Relaxed point defects in Si6S2O11 (C2)

Each is one defect in a periodic cell, named by the atoms that it adds and removes. Nearby atoms may have rearranged, and its site needn't be the most stable one. Unless it was free, the lattice is the bulk crystal's, which may come from another functional.

Si in place of one O atom (O43S8Si25, charge +2), loosely relaxed in r2SCAN:
76
Lattice="0 -10.0078 0 8.9673 -5.0039 -0.049 -2.2897 0 13.7018" pbc="T T T"
O 2.518 -3.282 0.055
O 6.921 -5.857 0.291
O -0.032 -2.578 0.255
Si 7.355 -12.337 0.438
O 6.687 -10.869 0.398
O 2.236 -8.279 0.422
Si 2.905 -4.814 0.363
Si 2.874 -9.763 0.489
Si 7.375 -7.377 0.559
O 7.535 -12.7 2.01
O 3.083 -10.139 2.046
O 2.754 -5.064 1.953
O 7.114 -7.702 2.15
Si 2.834 -4.626 3.479
Si 7.449 -12.362 3.568
Si 3.049 -9.746 3.598
Si 6.967 -7.159 3.652
O 3.444 -3.151 3.699
O 3.649 -8.246 3.807
O 7.901 -5.841 3.849
O 7.946 -10.838 3.864
O 1.523 -9.951 4.129
O 1.301 -4.532 4.06
O 5.962 -12.516 4.166
O 3.787 -5.683 4.252
O 4.026 -10.72 4.44
O -0.514 -8.325 4.421
Si 4.563 -7.087 4.483
Si 4.437 -12.265 4.603
Si 0.001 -9.831 4.614
O 7.789 -8.339 4.618
Si -0.175 -4.689 4.6
S 4.573 -7.363 6.64
S 4.339 -12.819 6.684
S -0.047 -10.258 6.711
Si 7.441 -8.049 6.666
S 6.845 -4.989 6.767
S 0.038 -4.929 6.78
S 6.878 -10.402 6.935
S 2.589 -8.111 6.916
S 2.266 -2.822 6.929
Si 6.774 -4.814 8.909
Si 2.369 -7.471 8.96
Si 6.814 -9.953 9.104
Si 2.287 -2.414 9.057
O 7.315 -8.412 9.156
O 2.816 -5.938 9.188
O 7.236 -13.325 9.258
O 2.787 -10.912 9.269
O 0.81 -7.641 9.342
O 5.294 -5.123 9.413
O 5.288 -10.12 9.48
O 0.798 -2.622 9.644
O -1.136 -0.856 9.58
O 3.321 -3.42 9.761
O 3.309 -8.404 9.89
O -1.096 -5.879 9.899
Si 3.8 -4.945 10.003
Si 3.786 -9.934 10.078
Si -0.615 -7.432 10.066
Si -0.733 -2.336 10.064
O 3.822 -10.314 11.627
O -0.583 -7.802 11.621
O 3.784 -5.261 11.573
O -1.062 -2.544 11.609
Si -0.896 -7.318 13.139
Si 3.645 -4.899 13.143
Si 3.584 -9.847 13.155
Si -0.915 -2.289 13.212
O -0.411 -5.791 13.302
O 4.068 -13.382 13.43
O 6.491 -12.393 13.393
O 2.007 -9.843 13.448
O 4.177 -8.365 13.381
O -0.452 -10.78 13.483
O 2.121 -5.127 13.605

Si in place of one O atom (O43S8Si25, charge -2, atomic moments summing to 1 μB), loosely relaxed in r2SCAN:
76
Lattice="0 -10.0078 0 8.9673 -5.0039 -0.049 -2.2897 0 13.7018" pbc="T T T"
O 5.757 -3.546 0.002
O 4.662 -10.486 0.119
O 6.25 -6.179 0.139
Si 7.214 -12.798 0.349
O 6.619 -8.744 0.288
O 1.728 -3.761 0.272
O 1.631 -6.383 0.413
Si 3.148 -10.084 0.496
Si 7.329 -7.312 0.499
Si 2.573 -5.096 0.588
O 7.163 -12.536 1.981
O 7.784 -7.122 2.034
O 2.967 -10.041 2.097
O 3.081 -4.987 2.113
Si 7.466 -12.255 3.519
Si 7.626 -7.108 3.638
Si 3.099 -9.706 3.662
Si 3.059 -4.744 3.696
O 7.973 -10.728 3.768
O 3.639 -8.211 3.902
O 6.092 -7.378 3.996
O 3.522 -3.219 3.997
O -0.314 -8.193 4.109
O 8.123 -5.708 4.247
O 1.559 -4.997 4.246
O 6.094 -12.522 4.35
O 4.17 -10.731 4.301
O 1.65 -9.917 4.332
O -0.38 -3.248 4.283
O 4.114 -5.715 4.398
Si 0.015 -4.761 4.643
Si 4.561 -12.229 4.738
Si 4.647 -7.216 4.724
Si 0.156 -9.561 4.832
S -0.075 -5.096 6.742
S 4.413 -12.458 6.846
S 2.225 -7.977 6.796
S 4.81 -7.524 6.755
S 6.813 -10.401 6.876
S 0.125 -9.295 6.926
S 2.31 -2.625 6.917
S 6.832 -5.103 7.049
Si 2.271 -7.244 8.757
Si 6.701 -9.75 8.907
O 2.808 -5.722 8.975
Si 2.215 -2.215 8.995
O 7.15 -8.215 9.139
Si 6.744 -4.706 9.097
O 0.773 -7.324 9.338
O 2.685 -10.731 9.386
O 5.196 -9.959 9.444
O 0.683 -2.445 9.409
O 7.27 -13.23 9.494
O 5.227 -4.893 9.623
O 3.25 -8.167 9.678
O -1.229 -5.654 9.789
O 3.185 -3.237 9.784
Si 3.717 -9.662 10.027
Si 3.67 -4.777 9.966
Si -0.797 -2.275 10.024
O -1.262 -0.742 9.962
Si -0.636 -7.134 10.084
O 3.395 -5.177 11.499
O 3.705 -9.778 11.629
O -0.744 -2.753 11.564
O -0.357 -7.191 11.654
Si 6.442 -14.11 13.015
Si 3.139 -5.005 13.086
Si -1.011 -2.469 13.131
Si 3.806 -10.06 13.216
Si -0.734 -7.731 13.16
O 6.371 -7.286 13.292
O 1.555 -5.228 13.314
O 4.818 -11.274 13.44
O 0.6 -8.625 13.582
O -0.123 -1.22 13.617

Si in place of one O atom (O43S8Si25, charge -1, atomic moments summing to 0.3 μB), loosely relaxed in r2SCAN:
76
Lattice="0 -10.0078 0 8.9673 -5.0039 -0.049 -2.2897 0 13.7018" pbc="T T T"
O 4.61 -10.628 0.094
O 6.473 -8.77 0.18
O 6.176 -6.198 0.18
O 5.813 -3.557 0.173
O 1.612 -3.817 0.257
Si 7.291 -12.806 0.383
O 1.713 -6.433 0.388
Si 3.115 -10.165 0.488
Si 7.221 -7.38 0.465
Si 2.559 -5.084 0.553
O 7.389 -12.553 2.015
O 7.641 -7.311 2.023
O 2.949 -10.094 2.096
O 3.073 -4.943 2.079
Si 7.508 -12.202 3.558
Si 3.044 -9.708 3.643
Si 7.573 -7.134 3.611
Si 3.05 -4.68 3.652
O 7.997 -10.669 3.799
O 3.562 -8.186 3.842
O 8.025 -5.643 4.026
O 3.531 -3.17 3.968
O 6.077 -7.413 4.142
O 1.568 -4.928 4.242
O 6.073 -12.429 4.279
O 1.596 -9.897 4.33
O -0.355 -8.128 4.334
O -0.374 -3.171 4.341
O 4.117 -10.67 4.365
O 4.098 -5.68 4.354
Si 4.565 -7.193 4.636
Si 4.553 -12.178 4.724
Si 0.033 -4.694 4.665
Si 0.078 -9.612 4.781
S 4.539 -7.554 6.725
S 4.457 -12.485 6.826
S 2.447 -7.751 6.833
S -0.047 -5.037 6.766
S 6.84 -10.372 6.89
S 0.023 -9.816 6.897
S 2.367 -2.769 6.937
S 6.915 -5.138 7.049
Si 6.726 -9.729 8.927
Si 2.317 -7.155 8.867
Si 2.271 -2.217 8.989
O 7.214 -8.197 9.103
O 2.833 -5.651 9.119
Si 6.81 -4.694 9.146
O 2.71 -10.69 9.233
O 0.765 -7.28 9.225
O 5.209 -9.89 9.438
O 7.317 -13.212 9.474
O 0.762 -2.473 9.478
O 5.275 -4.903 9.568
O 3.243 -8.154 9.741
O -1.232 -5.642 9.834
O 3.306 -3.15 9.812
O -1.168 -0.739 9.93
Si 3.71 -9.679 10.008
Si 3.751 -4.691 10.045
Si -0.741 -2.29 10.037
Si -0.595 -7.111 10.079
O 3.638 -9.942 11.583
O -0.222 -7.225 11.622
O 3.509 -5.056 11.58
O -0.8 -2.76 11.57
Si 6.451 -14.067 12.901
Si -0.675 -7.765 13.12
Si -1.102 -2.503 13.139
Si 3.74 -10.153 13.185
Si 3.151 -4.955 13.157
O 6.278 -7.308 13.285
O 1.546 -5.107 13.273
O 4.824 -11.285 13.484
O 0.618 -8.702 13.563
O -0.218 -1.268 13.659

O in place of one Si atom (O45S8Si23, charge -2), loosely relaxed in r2SCAN:
76
Lattice="0 -10.0078 0 8.9673 -5.0039 -0.049 -2.2897 0 13.7018" pbc="T T T"
O 8.893 -12.759 -0.02
O 4.434 -10.2 0.047
O 8.925 -7.774 -0.041
O 6.964 -6.067 -0.005
O 4.417 -5.253 0.032
O 6.952 -11.005 0.055
O 6.381 -13.52 0.189
O 2.472 -8.475 0.257
O 2.49 -3.445 0.343
Si 7.365 -7.573 0.378
Si 2.906 -9.998 0.533
Si 2.958 -4.962 0.644
Si 7.463 -12.419 0.66
O 7.075 -7.982 1.897
O 2.752 -10.327 2.1
O 7.608 -12.302 2.224
O 2.993 -5.187 2.227
O 7.147 -5.561 2.955
Si 7.053 -7.07 3.298
Si 3.058 -10.005 3.645
Si 7.8 -11.918 3.803
O 7.762 -10.251 3.836
O 3.259 -8.426 3.83
Si 2.919 -4.719 3.77
O 3.855 -3.41 3.968
O 4.343 -10.856 4.097
O 5.678 -7.521 4.105
O 1.388 -4.351 4.121
O -0.687 -2.734 4.247
O 6.368 -12.433 4.453
O 0.172 -7.341 4.532
O 1.834 -10.574 4.586
O -0.38 -9.529 4.568
O 3.517 -5.936 4.637
Si -0.169 -4.23 4.586
Si 4.801 -12.307 4.681
Si 4.202 -7.397 4.684
S 0.52 -10.212 5.444
S 4.176 -8.078 6.709
S -0.096 -4.608 6.715
S 4.473 -12.432 6.801
S 2.37 -2.821 6.829
S 6.843 -10.205 6.907
S 2.124 -7.775 7.009
S 6.958 -5.581 7.075
Si 2.211 -2.328 8.889
Si 6.722 -9.857 8.993
Si 6.829 -4.926 8.964
O 2.663 -10.791 9.07
Si 2.311 -7.297 9.067
O 7.367 -13.398 9.24
O 7.15 -8.347 9.345
O 2.878 -5.815 9.33
O 0.711 -2.539 9.425
O 5.204 -10.129 9.487
O 0.828 -7.418 9.663
O 5.332 -4.899 9.656
O 3.253 -3.241 9.718
O 3.288 -8.348 9.833
O -1.253 -5.838 9.86
Si 3.679 -9.91 9.962
Si -0.721 -7.348 10.099
Si 3.814 -4.721 10.075
Si -0.753 -2.36 10.106
O -1.25 -0.837 10.096
O 3.479 -10.4 11.487
O -0.645 -2.86 11.648
O -0.774 -7.647 11.68
O 3.636 -4.867 11.665
Si 3.599 -10.036 13.058
O 4.151 -8.529 13.143
Si -0.823 -2.513 13.209
Si -0.859 -7.454 13.266
Si 3.643 -4.924 13.271
O -0.379 -10.985 13.441
O -0.414 -5.955 13.67

O in place of one Si atom (O45S8Si23, charge -4), loosely relaxed in r2SCAN:
76
Lattice="0 -10.0078 0 8.9673 -5.0039 -0.049 -2.2897 0 13.7018" pbc="T T T"
O 0.073 -2.483 0.127
O 6.937 -10.848 0.192
O 2.529 -8.194 0.154
O 6.955 -5.914 0.16
O 2.642 -3.188 0.187
O -0.033 -7.506 0.363
Si 3.048 -9.694 0.497
Si 7.457 -7.421 0.456
Si 3.043 -4.711 0.546
Si 7.356 -12.338 0.676
O 7.129 -7.948 1.91
O 3.175 -9.917 2.039
O 3.147 -4.878 2.111
O 7.018 -12.523 2.2
O 0.299 -8.039 3.275
Si 7.005 -7.291 3.475
O 6.99 -5.75 3.455
Si 3.047 -10.437 3.635
Si 7.807 -12.362 3.705
Si 3.015 -4.983 3.728
O 4.485 -11.285 3.783
O 7.957 -10.686 3.765
O 1.832 -11.333 3.934
O 5.633 -7.997 4.073
O 3.439 -6.468 4.104
O 1.474 -4.687 4.121
O 8.233 -8.127 4.219
O 4.011 -3.881 4.344
O 3.306 -9.057 4.492
Si -0.095 -4.562 4.516
O 6.459 -12.75 4.611
Si 4.874 -12.56 4.67
O 0.071 -7.835 4.827
Si 4.205 -7.748 4.794
S -0.063 -4.877 6.679
S 4.411 -12.207 6.791
S 6.82 -10.178 6.81
S 4.371 -7.296 6.847
S 2.355 -2.827 6.829
S 7.217 -4.994 6.926
S 1.787 -8.152 7.108
S 0.341 -9.79 7.399
Si 6.712 -9.753 8.855
Si 6.716 -4.734 8.927
Si 2.161 -2.396 8.882
Si 2.094 -7.479 9.077
O 2.738 -10.933 9.205
O 5.203 -10.022 9.342
O 7.116 -8.244 9.266
O 2.663 -5.969 9.318
O 5.136 -4.962 9.256
O 0.633 -2.462 9.418
O 7.084 -13.244 9.452
O -1.233 -5.703 9.74
O 3.038 -3.42 9.794
O 3.127 -8.435 9.915
O 0.68 -7.52 9.904
Si 3.684 -4.894 9.94
Si 3.724 -9.925 9.959
O -1.41 -0.745 9.957
Si -0.829 -2.243 10.058
Si -0.866 -7.212 10.197
O 3.814 -10.383 11.501
O 3.852 -5.149 11.529
O -0.765 -2.592 11.638
O -1.117 -7.324 11.781
Si 3.744 -9.857 13.026
O 4.385 -8.375 13.08
Si 3.72 -4.863 13.115
Si -0.755 -2.224 13.219
O 4.216 -13.376 13.444
O -0.281 -10.706 13.435
Si -0.914 -7.187 13.372
O 2.201 -9.861 13.47
O 2.161 -5.054 13.521
O -0.412 -5.676 13.66

O in place of one Si atom (O45S8Si23, charge -3, atomic moments summing to 0.7 μB), loosely relaxed in r2SCAN:
76
Lattice="0 -10.0078 0 8.9673 -5.0039 -0.049 -2.2897 0 13.7018" pbc="T T T"
O -0.006 -2.444 0.08
O 8.89 -12.403 0.201
O 2.45 -8.219 0.189
O 6.942 -5.798 0.214
O 2.527 -3.208 0.162
O 6.863 -10.751 0.364
Si 2.985 -9.726 0.453
Si 7.412 -7.318 0.503
Si 2.969 -4.724 0.488
Si 7.354 -12.258 0.717
O 3.093 -10.025 1.987
O 7.175 -7.767 1.993
O 2.989 -4.953 2.058
O 7.179 -12.562 2.249
Si 3.07 -10.564 3.562
O 0.28 -8.238 3.577
Si 7.05 -7.266 3.592
O 4.55 -11.351 3.665
Si 2.986 -5.015 3.679
Si 7.826 -12.431 3.808
O 7.035 -5.74 3.797
O 8.044 -10.779 3.881
O 3.404 -6.522 4.042
O 1.933 -1.518 3.962
O 5.638 -8.018 4.082
O 1.499 -4.7 4.196
O 4.055 -3.958 4.243
O 8.224 -8.203 4.28
O 3.288 -9.145 4.397
O 6.455 -12.814 4.65
Si 4.866 -12.614 4.614
Si 4.157 -7.829 4.643
Si -0.061 -4.604 4.612
O 0.067 -7.891 5.051
S 4.386 -12.185 6.703
S -0.19 -9.88 6.665
S 6.865 -10.27 6.845
S 4.256 -7.483 6.783
S 6.811 -5.312 6.823
S -0.019 -4.859 6.771
S 2.303 -2.59 6.827
S 2.218 -8.019 7.157
Si 6.743 -9.766 8.878
Si 6.748 -4.757 8.85
Si 2.219 -2.292 8.908
O 7.205 -13.244 9.205
O 7.179 -8.243 9.196
Si 2.227 -7.386 9.156
O 2.722 -10.813 9.314
O 5.219 -9.97 9.359
O 2.749 -5.871 9.368
O 5.224 -4.947 9.381
O 0.708 -2.462 9.459
O 3.176 -3.306 9.74
O 0.734 -7.49 9.776
O -1.24 -5.717 9.813
O -1.27 -0.714 9.824
O 3.22 -8.334 10.045
Si 3.758 -4.784 9.999
Si -0.786 -2.237 10.012
Si 3.775 -9.854 10.054
Si -0.826 -7.254 10.108
O 3.931 -10.314 11.591
O 3.846 -5.005 11.589
O -0.844 -2.573 11.589
O -1.077 -7.527 11.679
Si 3.709 -9.799 13.112
O 4.247 -8.285 13.224
Si 3.693 -4.755 13.173
Si -0.831 -2.223 13.169
Si -0.931 -7.222 13.263
O -0.335 -10.713 13.369
O 2.136 -9.867 13.425
O 4.14 -13.258 13.522
O -0.386 -5.711 13.466
O 2.142 -4.991 13.558

O in place of one S atom (O45S7Si24, charge -2), loosely relaxed in r2SCAN:
76
Lattice="0 -10.0078 0 8.9673 -5.0039 -0.049 -2.2897 0 13.7018" pbc="T T T"
O 8.958 -7.453 -0.018
O 1.945 -5.834 0.045
O 4.501 -10.093 0.075
O 2.496 -3.309 0.198
Si 7.465 -12.327 0.431
Si 2.931 -9.862 0.364
O 6.906 -5.878 0.517
Si 3.041 -4.78 0.59
Si 7.507 -7.377 0.675
O 2.617 -10.105 1.923
O 7.345 -12.431 2.02
O 7.665 -7.806 2.209
O 3.262 -4.882 2.166
Si 2.978 -9.824 3.487
Si 7.515 -12.281 3.632
O 3.563 -8.323 3.601
Si 7.594 -7.503 3.815
Si 3.093 -4.804 3.789
O 8.11 -10.843 3.936
O 4.119 -10.854 3.951
O 8.093 -5.967 3.987
O 1.563 -5.018 4.132
O -0.432 -8.432 4.155
O 6.043 -7.635 4.217
O 6.075 -12.534 4.309
O 1.621 -10.042 4.34
O 3.601 -3.357 4.278
O 4.091 -5.912 4.403
Si 0.062 -9.85 4.724
Si 4.498 -7.459 4.652
O -0.407 -3.439 4.706
Si 4.571 -12.18 4.784
Si 0.146 -4.977 4.992
O 0.28 -5.475 6.456
S 6.341 -10.03 6.608
S 4.117 -8.127 6.608
S 2.214 -6.974 6.677
S -0.053 -10.007 6.833
S 4.378 -11.864 6.868
S 6.826 -5.283 6.925
S 2.531 -3.163 7.156
Si 6.526 -9.753 8.618
Si 2.078 -7.166 8.763
O 7.13 -8.285 9.036
Si 6.688 -4.87 8.996
Si 2.254 -2.489 9.104
O 2.673 -10.954 9.349
O 0.581 -7.446 9.3
O 7.102 -13.379 9.399
O 3 -8.351 9.374
O 5.137 -5.089 9.389
O 5.122 -9.901 9.455
O -1.443 -5.771 9.456
O 2.591 -5.819 9.523
O 0.701 -2.631 9.551
Si 3.595 -9.748 9.884
Si -0.875 -7.184 9.903
O -1.288 -0.861 9.869
Si -0.831 -2.421 9.976
O 3.192 -3.364 10.148
Si 3.73 -4.893 10.16
O 3.512 -9.774 11.511
O -0.792 -7.205 11.529
O -0.933 -2.833 11.548
O 3.996 -5.339 11.706
Si 3.649 -9.778 13.103
Si -0.804 -7.249 13.129
Si -0.829 -2.376 13.085
O -0.256 -10.875 13.182
Si 3.735 -4.933 13.242
O 4.192 -13.417 13.47
O 4.718 -10.876 13.603
O 0.245 -8.362 13.64
O 4.175 -8.341 13.611
O 2.16 -5.069 13.553
O -2.28 -7.602 13.684

O in place of one S atom (O45S7Si24, charge -1, atomic moments summing to 0.7 μB), loosely relaxed in r2SCAN:
76
Lattice="0 -10.0078 0 8.9673 -5.0039 -0.049 -2.2897 0 13.7018" pbc="T T T"
O 7.066 -10.847 -0.035
O 4.513 -10.134 0.075
O 2.54 -8.379 0.128
O 2.425 -3.335 0.225
Si 7.458 -12.34 0.427
Si 2.959 -9.902 0.438
O 6.898 -5.83 0.375
Si 7.476 -7.324 0.579
Si 2.945 -4.823 0.561
O 7.36 -12.452 2.019
O 2.713 -10.201 2
O 7.649 -7.642 2.141
O 3.026 -4.998 2.148
Si 7.506 -12.226 3.613
Si 2.961 -9.824 3.554
O 3.49 -8.295 3.666
Si 7.537 -7.344 3.73
Si 2.99 -4.774 3.75
O 8.02 -10.744 3.912
O 7.991 -5.808 3.979
O 4.109 -10.78 4.146
O 3.549 -3.302 4.097
O -0.376 -8.29 4.194
O 5.992 -7.548 4.152
O 6.061 -12.524 4.272
O 1.569 -10.03 4.342
O 1.506 -4.961 4.276
O 4.009 -5.841 4.4
Si 4.461 -7.368 4.595
O -0.465 -3.292 4.607
Si 4.551 -12.221 4.739
Si 0.024 -9.754 4.73
Si 0.02 -4.823 4.938
O 0.028 -5.187 6.472
S 4.299 -7.93 6.64
S 6.615 -10.351 6.77
S -0.098 -9.889 6.843
S 2.229 -7.555 6.766
S 4.439 -12.27 6.858
S 6.822 -5.407 6.924
S 2.431 -2.998 7.018
Si 6.705 -9.88 8.78
Si 2.2 -7.283 8.867
Si 6.679 -4.878 8.967
Si 2.245 -2.373 9.018
O 7.206 -8.357 9.069
O 7.172 -13.385 9.281
O 2.74 -10.862 9.257
O 2.625 -5.794 9.33
O 0.717 -7.594 9.402
O 5.138 -5.032 9.402
O 5.252 -10.036 9.508
O 3.267 -8.296 9.536
O 0.707 -2.498 9.462
O -1.23 -5.817 9.671
Si 3.731 -9.788 9.937
O -1.351 -0.872 9.89
Si -0.763 -7.319 9.971
O 3.176 -3.312 9.983
Si -0.808 -2.396 9.976
Si 3.689 -4.842 10.074
O 3.579 -9.905 11.538
O -0.821 -2.818 11.538
O -0.735 -7.523 11.571
O 3.806 -5.251 11.635
Si 3.67 -9.806 13.135
Si -0.835 -2.37 13.08
Si -0.806 -7.358 13.163
Si 3.654 -4.874 13.194
O -0.264 -10.876 13.252
O 4.116 -13.36 13.449
O 6.663 -12.686 13.622
O 4.127 -8.331 13.598
O 6.618 -7.458 13.562
O -0.392 -5.867 13.616
O 2.114 -5.064 13.619

S in place of one Si atom (O44S9Si23, charge +2), loosely relaxed in r2SCAN:
76
Lattice="0 -10.0078 0 8.9673 -5.0039 -0.049 -2.2897 0 13.7018" pbc="T T T"
O -0.019 -7.436 0.169
O 6.945 -5.641 0.215
O -0.006 -2.359 0.2
O 6.939 -10.715 0.292
Si 2.97 -9.833 0.335
O 2.443 -8.315 0.347
Si 7.383 -12.257 0.417
O 2.47 -3.227 0.352
Si 7.409 -7.154 0.497
Si 3.064 -4.719 0.51
O 2.918 -10.326 1.891
O 7.107 -12.701 1.967
O 7.209 -7.392 2.088
O 3.292 -5.049 2.082
Si 2.966 -9.863 3.404
S -0.059 -9.826 3.379
Si 7.272 -12.404 3.522
O 3.508 -8.361 3.616
Si 3.001 -4.883 3.646
Si 7.399 -7.391 3.655
O 7.944 -11.005 3.882
O 1.356 -9.928 3.986
O 1.463 -5.185 4.032
O -0.585 -8.57 4.117
O 8.126 -5.913 4.089
O 3.367 -3.383 4.104
O -0.508 -3.458 4.21
O 5.888 -12.584 4.307
O 3.838 -10.852 4.296
O 5.988 -7.541 4.407
O 3.932 -5.916 4.475
Si 4.388 -7.441 4.638
Si -0.01 -4.937 4.61
Si 4.357 -12.314 4.754
S 4.083 -8.167 6.638
S -0.018 -5.112 6.739
S 4.293 -12.4 6.878
S 6.871 -10.406 6.867
S 2.066 -7.782 6.865
S 7.498 -5.05 6.991
S 2.224 -2.718 7.004
S 0.502 -10.107 7.14
Si 6.707 -9.823 8.922
Si 2.187 -7.311 8.995
O 2.784 -5.833 9.117
Si 6.871 -4.827 9.068
Si 2.21 -2.379 9.14
O 5.15 -10.026 9.241
O 7.179 -8.297 9.155
O 5.29 -5.096 9.2
O 7.192 -13.311 9.443
O 2.656 -10.88 9.451
O 0.687 -7.401 9.518
O 3.172 -8.345 9.713
O 0.728 -2.673 9.668
O 3.326 -3.36 9.752
O -1.321 -5.746 9.898
Si 3.841 -4.883 9.892
Si 3.746 -9.83 10.004
O -1.212 -0.858 9.974
Si -0.799 -2.416 10.138
Si -0.779 -7.237 10.171
O 3.904 -5.228 11.462
O 3.971 -10.035 11.573
O -0.731 -7.527 11.738
O -0.957 -2.842 11.68
Si 3.712 -4.72 12.984
Si 3.731 -9.71 13.125
O 4.207 -13.194 13.155
O -0.289 -10.801 13.192
Si -0.845 -2.314 13.203
Si -0.808 -7.246 13.316
O 4.17 -8.189 13.426
O 2.168 -4.852 13.416
O 2.182 -9.921 13.497
O -0.306 -5.755 13.626

S in place of one Si atom (O44S9Si23, charge -2), loosely relaxed in r2SCAN:
76
Lattice="0 -10.0078 0 8.9673 -5.0039 -0.049 -2.2897 0 13.7018" pbc="T T T"
O 6.934 -10.808 0.173
O -0.004 -7.475 0.244
O 6.948 -5.821 0.179
O 0.026 -2.447 0.158
O 2.547 -8.214 0.301
O 2.54 -3.235 0.319
Si 7.387 -12.319 0.492
Si 3.104 -9.715 0.506
Si 7.421 -7.334 0.496
Si 3.024 -4.763 0.502
O 7.113 -12.591 2.048
O 7.126 -7.767 1.989
O 3.409 -10.007 2.052
O 3.114 -5.127 2.052
S 0.519 -9.278 2.882
Si 7.484 -12.359 3.607
Si 3.031 -9.855 3.633
Si 7.141 -7.254 3.591
Si 3.038 -4.859 3.647
O 1.433 -10.285 3.811
O 7.278 -5.736 3.805
O 7.998 -10.843 3.857
O 3.639 -3.383 3.921
O -0.22 -8.327 4.019
O 1.48 -4.869 4.08
O 3.251 -8.391 4.209
O 5.753 -7.906 4.19
O -0.617 -3.24 4.224
O 6.117 -12.539 4.439
O 3.981 -10.901 4.412
O 3.918 -5.939 4.393
Si -0.047 -4.678 4.576
Si 4.549 -12.367 4.769
Si 4.386 -7.419 4.907
S -0.005 -4.957 6.711
S 4.422 -12.711 6.861
S 6.906 -10.346 6.895
S 7.208 -5.047 6.88
S 2.315 -2.978 6.895
S 1.757 -8.268 6.992
S 4.46 -7.426 6.965
S 0.342 -9.904 7.273
Si 6.751 -9.825 8.934
Si 2.134 -7.474 8.937
Si 6.748 -4.787 8.913
Si 2.166 -2.428 8.949
O 2.731 -10.955 9.211
O 2.685 -5.955 9.169
O 5.203 -10.088 9.258
O 7.138 -8.313 9.341
O 5.181 -5.004 9.272
O 7.125 -13.282 9.371
O 0.65 -2.524 9.48
O 0.714 -7.513 9.737
O 3.159 -8.426 9.78
O 3.1 -3.441 9.799
Si 3.743 -9.915 9.898
O -1.266 -5.767 9.904
Si 3.704 -4.942 9.896
O -1.366 -0.784 9.937
Si -0.816 -2.283 10.11
Si -0.811 -7.301 10.165
O 3.883 -10.27 11.464
O 3.802 -5.26 11.483
O -0.923 -7.603 11.746
O -0.746 -2.561 11.704
Si 3.747 -9.802 12.992
Si 3.711 -4.844 13.035
O 4.305 -8.306 13.18
O 4.235 -13.335 13.277
Si -0.833 -7.256 13.304
Si -0.782 -2.235 13.284
O 2.191 -9.896 13.394
O -0.358 -5.726 13.498
O 2.169 -4.957 13.5
O -0.284 -10.735 13.591

S in place of one Si atom (O44S9Si23, charge +1, atomic moments summing to 0.6 μB), loosely relaxed in r2SCAN:
76
Lattice="0 -10.0078 0 8.9673 -5.0039 -0.049 -2.2897 0 13.7018" pbc="T T T"
O 8.907 -12.464 -0.041
O 8.953 -7.365 0.004
O 6.918 -5.684 0.239
O 6.929 -10.722 0.279
O 2.422 -8.258 0.335
O 2.446 -3.24 0.348
Si 7.386 -12.259 0.414
Si 2.978 -9.763 0.431
Si 7.424 -7.199 0.437
Si 2.964 -4.76 0.498
O 7.266 -12.656 1.986
O 2.98 -10.154 2.011
O 7.323 -7.514 2.022
O 3.057 -5.133 2.062
S 0.042 -9.772 3.391
Si 7.36 -12.372 3.55
Si 3.031 -9.796 3.562
Si 7.493 -7.402 3.595
Si 3.019 -4.859 3.64
O 8.019 -10.975 3.934
O 3.549 -8.311 3.87
O 3.424 -3.325 3.946
O 8.168 -5.891 3.968
O 1.407 -9.925 4.089
O -0.529 -8.556 4.158
O 1.545 -5.174 4.211
O -0.411 -3.435 4.209
O 5.939 -12.561 4.252
O 6.082 -7.504 4.329
O 3.895 -10.84 4.394
O 4.089 -5.814 4.371
Si 4.411 -12.337 4.744
Si 4.523 -7.317 4.738
Si 0.046 -4.906 4.706
S 4.389 -12.643 6.827
S 4.426 -7.732 6.799
S -0.022 -5.081 6.809
S 6.868 -10.459 6.889
S 2.333 -7.94 6.923
S 2.288 -2.849 6.938
S 7.056 -5.324 6.956
S 0.061 -10.06 7.067
Si 6.704 -9.873 8.932
Si 2.216 -7.358 8.975
Si 6.72 -4.859 9.009
Si 2.183 -2.335 9.011
O 7.152 -8.349 9.21
O 2.675 -5.832 9.204
O 7.156 -13.349 9.319
O 2.653 -10.832 9.296
O 5.155 -10.059 9.297
O 5.154 -5.032 9.303
O 0.691 -7.522 9.439
O 0.663 -2.538 9.474
O 3.205 -8.315 9.833
O 3.184 -3.319 9.813
O -1.299 -5.815 9.873
Si 3.718 -9.841 9.987
Si 3.701 -4.843 9.954
O -1.364 -0.858 9.968
Si -0.775 -7.332 10.07
Si -0.819 -2.373 10.077
O 3.782 -5.189 11.526
O 3.851 -10.163 11.56
O -0.717 -7.64 11.648
O -0.789 -2.76 11.643
Si 3.708 -9.738 13.098
Si 3.648 -4.744 13.06
Si -0.833 -7.265 13.202
Si -0.806 -2.282 13.178
O 4.113 -13.216 13.275
O -0.278 -10.771 13.336
O 4.194 -8.218 13.331
O -0.377 -5.746 13.475
O 2.126 -4.921 13.534
O 2.179 -9.878 13.569
